Relaxed surfaces of Er4ZnIn3 (P4/mmm)

Miller indices refer to the conventional cell with roughly a = 3.6 Å, c = 15.6 Å. A slab's termination, or an adsorbate's site, needn't be the most stable one. Unless it was free, the lattice is the bulk crystal's, which may come from another functional.

A (212) slab (28 Er, 21 In and 7 Zn atoms), relaxed in r2SCAN+rVV10 with the first 24 atoms held:
56
Lattice="7.9139 0 0 1.5828 15.6719 0 0 0 26.4326" pbc="T T F"
In 2.374 13.217 11.042
In 5.54 5.012 11.118
Er 4.748 15.304 11.419
Er 7.914 7.147 11.486
Zn 5.54 1.439 11.855
In 2.374 9.275 11.855
Er 4.748 11.402 12.224
Er 7.914 3.245 12.29
In 7.123 13.537 12.592
In 2.374 5.332 12.668
Er 4.748 7.467 13.036
Er 1.583 15.624 12.97
Zn 2.374 1.758 13.405
In 7.123 9.594 13.405
Er 4.748 3.565 13.841
Er 1.583 11.722 13.774
In 3.957 13.857 14.142
In 7.123 5.652 14.218
Er 4.748 0.272 14.52
Er 1.583 7.786 14.586
Zn 7.123 2.078 14.955
In 3.957 9.914 14.955
Er 6.331 12.042 15.325
Er 1.583 3.885 15.391
Er 1.809 2.35 7.771
In 4.021 4.501 8.159
Er 3.284 14.636 8.42
Er 6.434 6.51 8.486
Zn 3.969 0.744 8.817
In 8.685 8.736 8.878
Er 6.339 2.614 9.132
Er 3.203 10.748 9.161
In 0.845 4.703 9.43
In 5.512 12.861 9.41
Er 7.885 14.923 9.819
Er 3.167 6.926 9.856
Zn 0.737 1.109 10.235
In 5.602 9.021 10.153
Er 7.895 11.172 10.601
Er 3.156 2.93 10.796
In 8.785 14.148 15.672
In 3.891 5.915 15.989
Er 1.606 0.62 16.051
Er 6.321 7.985 16.202
Zn 3.906 2.396 16.493
In 8.607 10.189 16.682
Er 6.321 4.226 16.939
Er 3.15 12.278 16.97
In 0.841 6.255 17.306
In 5.351 14.557 17.401
Er 6.259 0.796 17.589
Er 3.116 8.47 17.59
Zn 0.725 2.615 17.905
In 5.562 10.467 17.916
Er 7.785 12.761 18.301
In 2.349 14.774 18.628

A (001) slab (4 Er, 3 In and 1 Zn atoms), relaxed in r2SCAN+rVV10 with the first 3 atoms held:
8
Lattice="3.5392 0 0 0 3.5392 0 0 0 28.6615" pbc="T T F"
In 1.77 1.77 12.97
Er 0 0 14.986
In 1.77 1.77 16.996
Er 0 0 7.635
Zn 1.77 1.77 9.213
Er 0 0 10.988
Er 0 0 18.982
In 1.77 1.77 20.825

A (322) slab (44 Er, 33 In and 11 Zn atoms), relaxed in r2SCAN+rVV10 with the first 36 atoms held:
88
Lattice="12.7608 0 0 -2.9448 15.4739 0 0 0 26.1797" pbc="T T F"
Zn 11.288 0.934 11.024
In 3.436 8.671 11.024
Er 0.982 2.664 11.297
Er 5.89 10.726 11.256
In 3.436 4.678 11.535
In 8.344 12.789 11.487
Er -1.963 14.803 11.724
Er 5.89 6.74 11.766
Zn 3.436 1.059 11.998
In 8.344 8.796 11.998
Er -1.963 10.851 12.229
Er 5.89 2.788 12.271
In 8.344 4.802 12.508
In 0.491 12.913 12.46
Er 10.798 6.865 12.739
Er 2.945 14.927 12.698
Zn 8.344 1.183 12.971
In 0.491 8.92 12.971
Er 10.798 2.913 13.245
Er 2.945 10.975 13.203
In 5.399 13.038 13.434
In 0.491 4.927 13.482
Er 2.945 6.989 13.713
Er 7.853 15.052 13.671
Zn 0.491 1.308 13.945
In 5.399 9.045 13.945
Er 2.945 3.038 14.218
Er 7.853 11.1 14.177
In -2.454 13.162 14.408
In 5.399 5.051 14.456
Er 0 15.176 14.645
Er 7.853 7.114 14.687
Zn 5.399 1.432 14.919
In 10.307 9.169 14.919
Er 7.853 3.162 15.192
Er 0 11.225 15.15
In 9.412 4.274 7.784
Er -0.795 6.197 7.978
Zn 9.419 0.562 8.233
In 1.568 8.32 8.306
Er 11.796 2.359 8.39
Er 4.026 10.299 8.414
In 1.568 4.201 8.514
In 6.438 12.412 8.634
Er 3.935 6.29 8.783
Er 8.909 14.39 8.807
In 6.37 8.345 9.019
Zn 1.518 0.812 9.157
Er 8.81 10.384 9.239
Er 4.032 2.51 9.311
In 6.509 4.547 9.403
In -1.533 12.431 9.474
Er 8.897 6.632 9.729
Er 0.909 14.477 9.722
In -1.38 8.65 9.871
Zn 6.391 0.699 10.045
Er 1.036 10.73 10.213
In 3.475 12.777 10.243
Er 8.76 2.531 10.282
In 11.203 4.569 10.571
Er 5.901 14.691 10.739
Er 0.982 6.597 10.867
In 2.509 13.247 15.4
In 10.362 5.158 15.511
Er 4.915 15.295 15.552
Er 0.024 7.164 15.752
Zn 10.395 1.577 15.975
In 2.441 9.208 16.04
Er 0.094 3.333 16.228
Er 4.933 11.205 16.219
In 2.518 5.375 16.472
In 7.338 13.341 16.481
Er 4.935 7.409 16.726
Er 9.82 15.36 16.652
Zn 2.524 1.624 16.786
In 7.424 9.407 16.884
Er 4.873 3.484 17.175
Er 9.79 11.532 17.177
In -0.51 13.577 17.42
In 7.325 5.472 17.457
Er 4.896 0.041 17.597
Er 9.75 7.486 17.591
In -0.604 9.504 17.691
Zn 7.294 1.874 17.767
Er 9.63 3.575 18.048
Er 1.831 11.576 17.992
In 4.304 13.526 18.152
Er 9.538 0.12 18.413

A (111) slab (40 Er, 30 In and 10 Zn atoms), relaxed in r2SCAN+rVV10:
80
Lattice="10.0104 0 0 2.5026 15.5516 0 0 0 27.6299" pbc="T T F"
In 10.016 7.338 7.85
Er 2.45 9.217 8.068
Er 7.556 9.196 8.068
In 10.005 11.151 8.127
In 5.007 10.985 8.401
Er 2.519 12.994 8.573
Er 7.491 13 8.566
Zn 5.004 14.818 8.88
Zn 10.016 14.635 9.019
Er 5.039 0.875 9.108
Er 9.981 0.897 9.118
In 2.543 2.772 9.445
In 7.475 2.873 9.403
Er 10.05 4.727 9.614
Er 4.969 4.874 9.716
In 7.576 6.695 9.916
In 2.428 6.751 9.941
Er 5.015 8.542 10.42
Er 9.997 8.83 10.576
In 2.615 10.707 10.815
In 7.39 10.717 10.797
Er 10.01 12.574 11.085
Er 5.003 12.729 11.097
Zn 2.45 14.318 11.295
Zn 7.556 14.309 11.299
Er 2.502 0.423 11.587
Er 7.506 0.47 11.634
In 4.971 2.436 11.862
In 10.043 2.428 11.888
Er 7.51 4.417 12.217
Er 2.501 4.501 12.238
In 9.985 6.367 12.527
In 5.03 6.368 12.645
Er 2.497 8.373 12.947
Er 7.513 8.411 12.927
In 4.998 10.342 13.189
In 10.016 10.342 13.34
Er 2.503 12.296 13.572
Er 7.507 12.285 13.579
Zn 10.006 13.927 13.785
Zn 5.009 13.954 13.845
Er 5.006 0.045 14.051
Er 10.01 0.034 14.058
In 2.497 1.988 14.29
In 7.515 1.988 14.441
Er 5 3.918 14.703
Er 10.016 3.957 14.683
In 7.483 5.962 14.985
In 2.528 5.963 15.103
Er 10.012 7.829 15.392
Er 5.003 7.913 15.413
In 2.47 9.902 15.742
In 7.542 9.893 15.768
Er 5.007 11.859 15.996
Er 10.011 11.906 16.043
Zn 2.555 13.563 16.335
Zn 7.46 13.572 16.331
Er 10.013 15.152 16.533
Er 5.006 15.307 16.545
In 5.123 1.613 16.833
In 9.898 1.623 16.814
Er 2.516 3.5 17.054
Er 7.498 3.788 17.21
In 4.937 5.635 17.714
In 10.085 5.578 17.689
Er 7.544 7.456 17.914
Er 2.464 7.603 18.016
In 5.038 9.456 18.227
In 9.97 9.557 18.185
Er 2.532 11.432 18.512
Er 7.474 11.455 18.522
Zn 5 13.246 18.611
Zn 10.012 13.063 18.75
Er 2.486 14.887 19.057
Er 7.525 14.882 19.064
In 7.506 1.345 19.229
In 2.508 1.179 19.503
Er 4.957 3.134 19.562
Er 10.064 3.113 19.562
In 2.497 4.992 19.78

A (322) slab (44 Er, 33 In and 11 Zn atoms), relaxed in r2SCAN+rVV10:
88
Lattice="12.7608 0 0 -2.9448 15.4739 0 0 0 25.9425" pbc="T T F"
In 9.471 4.323 7.787
Er -0.762 6.224 7.997
Er 4.189 14.465 8.072
In 1.751 8.294 8.231
Zn 9.736 0.231 8.436
Er 11.845 2.36 8.382
Er 4.123 10.534 8.377
In 6.599 12.572 8.467
In 1.603 4.219 8.614
Er 9.28 14.362 8.68
Er 4.061 6.232 8.811
Er 4.095 2.492 9.163
Zn 1.54 0.976 9.251
In 6.292 8.486 9.255
Er 8.762 10.419 9.259
In 6.589 4.407 9.374
Er 0.821 14.506 9.608
Er 8.811 6.678 9.651
In -1.469 12.326 9.678
In -1.451 8.619 9.876
Zn 6.198 0.749 10.098
Er 8.785 2.341 10.161
Er 1.04 10.554 10.185
In 3.279 12.733 10.459
In 11.129 4.598 10.552
Zn 11.31 0.802 10.918
Er 0.99 6.62 10.854
In 3.569 8.651 10.887
Er 5.886 14.566 10.945
Er 5.884 10.908 11.343
Er 0.896 2.731 11.427
In 8.498 12.822 11.377
In 3.396 4.633 11.505
Zn 3.465 1.15 11.778
Er 5.891 6.563 11.826
Er -1.913 14.862 11.786
In 8.221 8.79 12.01
Er 5.904 2.853 12.236
In 8.48 4.748 12.263
Er -2.004 10.717 12.307
In 0.517 12.837 12.332
Er 2.902 14.98 12.744
Er 10.767 6.911 12.763
Zn 8.344 1.183 12.971
In 0.491 8.92 12.971
Er 10.84 2.861 13.199
Er 2.975 10.929 13.18
In 0.464 5.004 13.61
Er 2.986 7.123 13.636
In 5.263 13.092 13.679
Er 7.838 14.987 13.707
In 5.522 9.05 13.932
Er 7.851 11.277 14.117
Zn 0.462 1.216 14.164
Er 2.895 2.978 14.157
In -2.415 13.207 14.437
Er 0.086 15.109 14.515
In 5.244 5.018 14.566
Er 7.858 6.932 14.6
Zn 5.377 1.564 15.025
Er 7.857 3.274 14.998
In 10.174 9.189 15.055
Er -0.008 11.22 15.088
In 2.613 13.243 15.391
In 10.464 5.107 15.484
Er 7.903 0.025 15.782
Zn 10.489 1.617 15.844
Er -0.059 7.286 15.758
In 2.432 9.221 16.067
Er 0.161 3.334 16.335
In 2.45 5.514 16.264
Er 4.932 11.162 16.291
In 7.153 13.433 16.569
Zn 2.386 1.39 16.691
Er 4.98 7.422 16.684
In 7.451 9.354 16.688
Er 9.647 15.348 16.78
Er 9.682 11.608 17.132
Er 4.462 3.478 17.263
In -0.621 13.621 17.329
Zn 6.951 2.136 17.506
In 7.143 5.268 17.476
Er 4.842 0.007 17.56
Er 9.619 7.307 17.566
In -0.77 9.546 17.711
Er 9.554 3.375 17.871
Er 1.743 11.616 17.946
In 4.272 13.517 18.155

A (108) slab (28 Er, 21 In and 7 Zn atoms), relaxed in r2SCAN+rVV10 with the first 20 atoms held:
56
Lattice="3.5392 0 0 0 32.2064 0 0 0 26.9274" pbc="T T F"
In 1.77 16.832 11.611
Zn 1.77 8.871 11.777
In 1.77 24.974 11.777
In 1.77 0.909 11.943
Er 0 11.228 12.412
Er 0 19.349 12.541
Er 0 27.487 12.7
Er 0 3.402 12.829
In 1.77 13.721 13.298
Zn 1.77 5.759 13.464
In 1.77 21.862 13.464
In 1.77 30.004 13.629
Er 0 8.116 14.098
Er 0 16.238 14.227
Er 0 24.376 14.387
Er 0 0.291 14.516
In 1.77 10.61 14.985
Zn 1.77 2.648 15.15
In 1.77 18.751 15.15
In 1.77 26.893 15.316
Er 0 4.833 7.781
Er 0 12.961 7.849
In 1.77 7.218 8.463
In 1.77 23.317 8.522
Zn 1.77 15.15 8.622
In 1.77 31.287 8.617
Er 0 17.527 9.042
Er 0 1.547 9.325
Er 0 25.811 9.26
Er 0 9.664 9.376
In 1.77 20.041 9.622
In 1.77 28.297 9.811
Zn 1.77 11.963 9.956
In 1.77 3.995 10.243
Er 0 14.32 10.814
Er 0 22.378 10.905
Er 0 6.515 11.145
Er 0 30.575 11.092
Er 0 5.003 15.783
Er 0 13.149 15.836
Er 0 21.347 16.022
Er 0 29.405 16.114
In 1.77 7.523 16.685
Zn 1.77 31.762 16.971
In 1.77 15.428 17.117
In 1.77 23.684 17.306
Er 0 1.854 17.552
Er 0 9.972 17.602
Er 0 17.914 17.668
Er 0 26.198 17.886
In 1.77 12.437 18.31
Zn 1.77 28.574 18.306
In 1.77 20.408 18.405
In 1.77 4.301 18.465
Er 0 6.685 19.146
Er 0 30.764 19.078

A (105) slab (20 Er, 15 In and 5 Zn atoms), relaxed in r2SCAN+rVV10 with the first 15 atoms held:
40
Lattice="3.5392 0 0 0 23.4252 0 0 0 26.5483" pbc="T T F"
In 1.77 19.096 11.229
Er 0 21.749 11.587
In 1.77 0.982 11.951
Er 0 3.608 12.278
Zn 1.77 6.047 12.389
Er 0 8.485 12.499
In 1.77 11.111 12.826
Er 0 13.769 13.19
In 1.77 16.422 13.548
Er 0 19.076 13.906
In 1.77 21.734 14.27
Er 0 0.935 14.597
Zn 1.77 3.373 14.708
Er 0 5.811 14.818
In 1.77 8.437 15.145
Er 0 9.11 7.705
Er 0 13.776 7.746
Zn 1.77 11.41 7.951
In 1.77 16.337 8.063
Er 0 19.002 8.525
In 1.77 21.601 8.814
Er 0 0.877 9.257
In 1.77 3.471 9.525
Er 0 6.192 9.894
Zn 1.77 8.595 9.973
Er 0 11.151 10.291
In 1.77 13.814 10.44
Er 0 16.449 10.877
Er 0 11.099 15.513
In 1.77 13.832 15.865
Er 0 16.494 16.157
Zn 1.77 0.597 16.899
In 1.77 19.04 16.89
Er 0 21.601 16.952
Er 0 3.037 17.162
In 1.77 5.58 17.571
Er 0 8.165 17.84
In 1.77 10.687 18.289
Er 0 13.263 18.487
In 1.77 15.837 18.647

A (103) slab (32 Er, 24 In and 8 Zn atoms), relaxed in r2SCAN+rVV10 with the first 26 atoms held:
64
Lattice="3.5392 0 0 0 37.3268 0 0 0 26.9227" pbc="T T F"
In 1.77 10.629 11.386
In 1.77 29.293 11.386
Er 0 7.964 11.694
Er 0 26.627 11.694
In 1.77 5.305 12.006
In 1.77 23.968 12.006
Er 0 2.646 12.318
Er 0 21.309 12.318
In 1.77 18.644 12.626
In 1.77 37.307 12.626
Er 0 16.019 12.962
Er 0 34.683 12.962
Zn 1.77 13.63 13.461
Zn 1.77 32.293 13.461
Er 0 11.24 13.96
Er 0 29.904 13.96
In 1.77 8.616 14.296
In 1.77 27.279 14.296
Er 0 5.951 14.604
Er 0 24.614 14.604
In 1.77 3.291 14.917
In 1.77 21.955 14.917
Er 0 0.632 15.229
Er 0 19.295 15.229
In 1.77 16.63 15.537
In 1.77 35.294 15.537
Zn 1.77 36.41 7.804
Er 0 15.025 8.234
Er 0 33.926 8.212
In 1.77 12.459 8.424
In 1.77 31.243 8.36
Er 0 9.888 8.798
Er 0 28.633 8.788
In 1.77 7.207 9.006
In 1.77 25.94 8.978
In 1.77 1.965 9.433
Er 0 4.626 9.391
Er 0 23.353 9.386
In 1.77 20.705 9.575
Er 0 18.145 9.978
Er 0 36.777 10.04
Zn 1.77 15.754 10.496
Zn 1.77 34.378 10.57
Er 0 31.939 11.045
Er 0 13.286 11.09
Er 0 32.637 15.833
Er 0 13.984 15.878
Zn 1.77 11.545 16.353
Zn 1.77 30.169 16.427
Er 0 9.146 16.883
Er 0 27.778 16.945
In 1.77 25.218 17.347
Er 0 3.97 17.532
In 1.77 6.631 17.49
Er 0 22.57 17.537
In 1.77 1.389 17.916
In 1.77 19.983 17.945
Er 0 17.29 18.134
Er 0 36.035 18.125
In 1.77 33.464 18.498
In 1.77 14.68 18.563
Er 0 11.997 18.711
Er 0 30.898 18.689
Zn 1.77 9.513 19.118

A (212) slab (28 Er, 21 In and 7 Zn atoms), relaxed in r2SCAN+rVV10 with the first 22 atoms held:
56
Lattice="7.9139 0 0 1.5828 15.6719 0 0 0 26.0648" pbc="T T F"
In 2.374 13.217 11.042
In 5.54 5.012 11.118
Er 4.748 15.304 11.419
Er 7.914 7.147 11.486
Zn 5.54 1.439 11.855
In 2.374 9.275 11.855
Er 4.748 11.402 12.224
Er 7.914 3.245 12.29
In 7.123 13.537 12.592
In 2.374 5.332 12.668
Er 4.748 7.467 13.036
Er 1.583 15.624 12.97
Zn 2.374 1.758 13.405
In 7.123 9.594 13.405
Er 4.748 3.565 13.841
Er 1.583 11.722 13.774
In 3.957 13.857 14.142
In 7.123 5.652 14.218
Er 4.748 0.272 14.52
Er 1.583 7.786 14.586
Zn 7.123 2.078 14.955
In 3.957 9.914 14.955
Er 1.814 2.378 7.788
In 8.726 12.4 8.147
In 4.022 4.526 8.177
Er 3.277 14.53 8.378
Er 6.439 6.52 8.487
In 8.688 8.852 8.75
Zn 3.929 0.738 8.833
Er 6.343 2.656 9.147
Er 3.263 10.768 9.099
In 5.686 12.822 9.291
In 0.864 4.763 9.446
Er 3.137 6.983 9.826
Er 7.907 14.974 9.773
In 5.595 9.01 10.141
Zn 0.767 1.109 10.202
Er 3.16 2.937 10.816
Er 7.877 11.094 10.778
Er 6.314 12.038 15.199
Er 1.626 3.829 15.334
In 8.712 14.164 15.767
In 3.877 5.925 15.967
Er 1.572 0.571 16.177
Er 6.364 7.958 16.247
Zn 3.886 2.372 16.516
In 8.626 10.223 16.59
Er 6.278 4.241 16.923
Er 3.152 12.379 16.915
In 0.867 6.097 17.312
In 5.509 14.552 17.255
Er 6.272 0.905 17.584
Er 3.036 8.458 17.571
In 5.456 10.451 17.822
Zn 0.738 2.877 17.857
Er 7.627 12.597 18.231

A (109) slab (56 Er, 42 In and 14 Zn atoms), relaxed in r2SCAN+rVV10 with the first 42 atoms held:
112
Lattice="3.5392 0 0 0 70.7163 0 0 0 26.0346" pbc="T T F"
Er 0 25.064 11.207
Er 0 60.422 11.207
In 1.77 3.485 11.267
In 1.77 38.843 11.267
Zn 1.77 11.445 11.481
Zn 1.77 46.804 11.481
In 1.77 19.406 11.695
In 1.77 54.764 11.695
Er 0 33.185 11.755
Er 0 68.543 11.755
Er 0 13.769 12.227
In 1.77 27.53 12.249
Er 0 49.128 12.227
In 1.77 62.888 12.249
Er 0 5.933 12.271
Er 0 41.291 12.271
Er 0 21.876 12.743
Er 0 57.234 12.743
In 1.77 0.297 12.803
In 1.77 35.655 12.803
Zn 1.77 8.257 13.017
Zn 1.77 43.615 13.017
In 1.77 16.218 13.231
In 1.77 51.576 13.231
Er 0 29.997 13.291
Er 0 65.355 13.291
Er 0 2.745 13.807
Er 0 10.581 13.764
In 1.77 24.342 13.785
Er 0 38.103 13.807
Er 0 45.939 13.764
In 1.77 59.7 13.785
Er 0 18.687 14.28
In 1.77 32.466 14.339
Er 0 54.045 14.28
In 1.77 67.824 14.339
Zn 1.77 5.069 14.554
Zn 1.77 40.427 14.554
In 1.77 13.029 14.768
Er 0 26.808 14.827
In 1.77 48.387 14.768
Er 0 62.167 14.827
Er 0 15.705 7.759
Er 0 51.059 7.759
In 1.77 1.99 7.929
In 1.77 9.841 8.274
In 1.77 45.213 8.273
Er 0 31.714 8.388
Er 0 67.136 8.446
Zn 1.77 17.875 8.622
Zn 1.77 53.226 8.626
Er 0 4.428 8.768
In 1.77 25.837 8.761
In 1.77 61.202 8.757
In 1.77 69.576 8.842
Er 0 39.813 8.893
In 1.77 34.11 9.033
Er 0 12.325 9.144
Er 0 47.678 9.142
Er 0 20.238 9.155
Er 0 55.586 9.151
In 1.77 42.245 9.403
In 1.77 6.887 9.484
Er 0 28.255 9.604
Er 0 63.613 9.609
Zn 1.77 14.606 9.821
Zn 1.77 49.959 9.817
In 1.77 22.726 9.875
In 1.77 58.069 9.886
Er 0 36.388 10.206
Er 0 0.996 10.31
In 1.77 30.63 10.721
In 1.77 66.013 10.72
Er 0 9.127 10.771
Er 0 16.933 10.773
Er 0 44.465 10.763
Er 0 52.287 10.78
Er 0 7.387 15.264
In 1.77 21.218 15.314
Er 0 34.944 15.255
Er 0 42.766 15.272
In 1.77 56.6 15.313
Er 0 70.298 15.261
Er 0 15.518 15.725
Er 0 50.842 15.829
In 1.77 29.162 16.148
Zn 1.77 1.909 16.214
Zn 1.77 37.272 16.217
In 1.77 64.504 16.159
Er 0 23.617 16.426
Er 0 58.976 16.431
In 1.77 9.627 16.55
In 1.77 44.986 16.632
Er 0 4.19 16.891
Er 0 31.645 16.884
Er 0 39.553 16.893
Er 0 66.992 16.88
In 1.77 53.121 17.002
Er 0 47.418 17.142
In 1.77 17.654 17.193
Er 0 12.086 17.267
In 1.77 26.028 17.277
In 1.77 61.393 17.273
Zn 1.77 34.004 17.409
Zn 1.77 69.356 17.412
Er 0 20.095 17.589
Er 0 55.517 17.647
In 1.77 6.673 17.761
In 1.77 42.018 17.762
In 1.77 14.525 18.106
Er 0 0.81 18.276
Er 0 36.171 18.276

A (101) slab (16 Er, 12 In and 4 Zn atoms), relaxed in r2SCAN+rVV10 with the first 12 atoms held:
32
Lattice="3.5392 0 0 0 15.7517 0 0 0 28.5481" pbc="T T F"
Zn 1.77 13.764 11.909
Er 0 7.846 12.36
In 1.77 1.567 12.728
Er 0 11.728 13.255
In 1.77 5.49 13.633
Er 0 15.004 14.011
In 1.77 9.413 14.537
Er 0 3.135 14.906
Zn 1.77 12.968 15.357
Er 0 7.051 15.809
In 1.77 0.772 16.177
Er 0 10.933 16.704
In 1.77 10.85 7.789
Er 0 4.628 8.176
Zn 1.77 14.745 8.533
Er 0 8.547 8.884
In 1.77 2.219 9.03
Er 0 12.617 9.72
In 1.77 6.224 10.207
Er 0 0.099 10.535
In 1.77 10.23 11.013
Er 0 3.869 11.486
In 1.77 4.687 17.151
Er 0 14.222 17.48
In 1.77 8.576 18.04
Er 0 2.243 18.366
Zn 1.77 12.171 18.805
Er 0 6.244 19.351
In 1.77 0.088 19.904
Er 0 10.102 20.087
In 1.77 3.909 20.367
Er 0 13.479 20.796

A (107) slab (24 Er, 18 In and 6 Zn atoms), relaxed in r2SCAN+rVV10 with the first 18 atoms held:
48
Lattice="3.5392 0 0 0 29.1439 0 0 0 26.1581" pbc="T T F"
In 1.77 4.658 11.062
In 1.77 25.664 11.368
In 1.77 17.527 11.674
Er 0 7.198 11.803
Er 0 28.227 12.144
Zn 1.77 9.588 12.3
Er 0 20.093 12.456
Er 0 11.978 12.797
In 1.77 1.649 12.926
In 1.77 22.656 13.232
In 1.77 14.518 13.538
Er 0 4.19 13.667
Er 0 25.218 14.008
Zn 1.77 6.579 14.164
Er 0 17.084 14.32
Er 0 8.969 14.661
In 1.77 27.784 14.79
In 1.77 19.647 15.096
In 1.77 2.768 7.888
Er 0 13.451 8.148
In 1.77 23.838 8.22
Er 0 5.283 8.436
Zn 1.77 15.684 8.801
Er 0 26.376 8.815
In 1.77 7.732 9.106
Er 0 18.076 9.063
In 1.77 28.893 9.21
In 1.77 20.617 9.502
Er 0 10.24 9.867
Zn 1.77 12.572 10.297
Er 0 2.085 10.37
Er 0 23.024 10.647
Er 0 14.971 11.037
Er 0 1.193 15.44
In 1.77 11.597 15.402
Er 0 22.279 15.808
Zn 1.77 3.6 16.155
Er 0 14.127 16.216
Er 0 5.93 16.606
In 1.77 24.691 16.964
In 1.77 16.586 17.083
In 1.77 8.425 17.401
Er 0 27.23 17.398
Zn 1.77 0.487 17.678
Er 0 19.054 17.728
Er 0 10.863 17.885
Er 0 2.723 18.318
In 1.77 21.571 18.277

A (212) slab (28 Er, 21 In and 7 Zn atoms), relaxed in r2SCAN+rVV10:
56
Lattice="7.9139 0 0 1.5828 15.6719 0 0 0 26.0549" pbc="T T F"
In 0.797 4.66 7.8
Er 8.059 15.221 8.101
Er 3.279 6.673 8.18
Zn 0.843 1.333 8.575
In 5.492 8.947 8.568
Er 3.266 3.023 8.774
Er 7.964 10.946 8.77
In 5.723 4.874 8.945
In 2.255 13.19 9.046
Er 4.703 15.289 9.421
Er 7.901 7.165 9.452
Zn 5.518 1.583 9.841
In 2.453 9.228 9.792
Er 4.674 11.476 10.148
Er 7.853 3.247 10.438
In 7.132 13.501 10.457
In 2.259 5.319 10.812
Er 1.58 15.635 11.089
Er 4.744 7.342 11.204
Zn 2.366 1.819 11.441
In 7.031 9.539 11.419
Er 1.559 11.634 11.819
Er 4.749 3.631 11.92
In 3.977 13.836 12.137
In 7.209 5.681 12.326
Er 4.745 0.285 12.47
Er 1.569 7.803 12.736
Zn 7.123 2.078 13.027
In 3.957 9.914 13.027
Er 6.345 12.025 13.319
Er 1.586 3.872 13.585
In 8.619 14.147 13.729
In 3.937 5.992 13.918
Er 1.582 0.526 14.135
Er 6.355 8.194 14.236
Zn 3.965 2.337 14.614
In 8.797 10.29 14.636
Er 3.17 12.486 14.851
Er 6.334 4.194 14.966
In 5.654 14.509 15.243
Er 6.392 0.909 15.617
In 0.782 6.327 15.598
Er 3.24 8.353 15.907
Zn 0.813 2.573 16.214
In 5.461 10.6 16.262
Er 3.211 4.539 16.634
Er 7.927 12.663 16.602
In 5.659 6.638 17.009
In 2.191 14.955 17.11
Er 3.065 1.134 17.281
Er 7.864 8.882 17.285
Zn 5.488 2.823 17.48
In 2.422 10.881 17.487
Er 4.635 13.155 17.875
Er 7.769 4.607 17.953
In 7.117 15.168 18.255
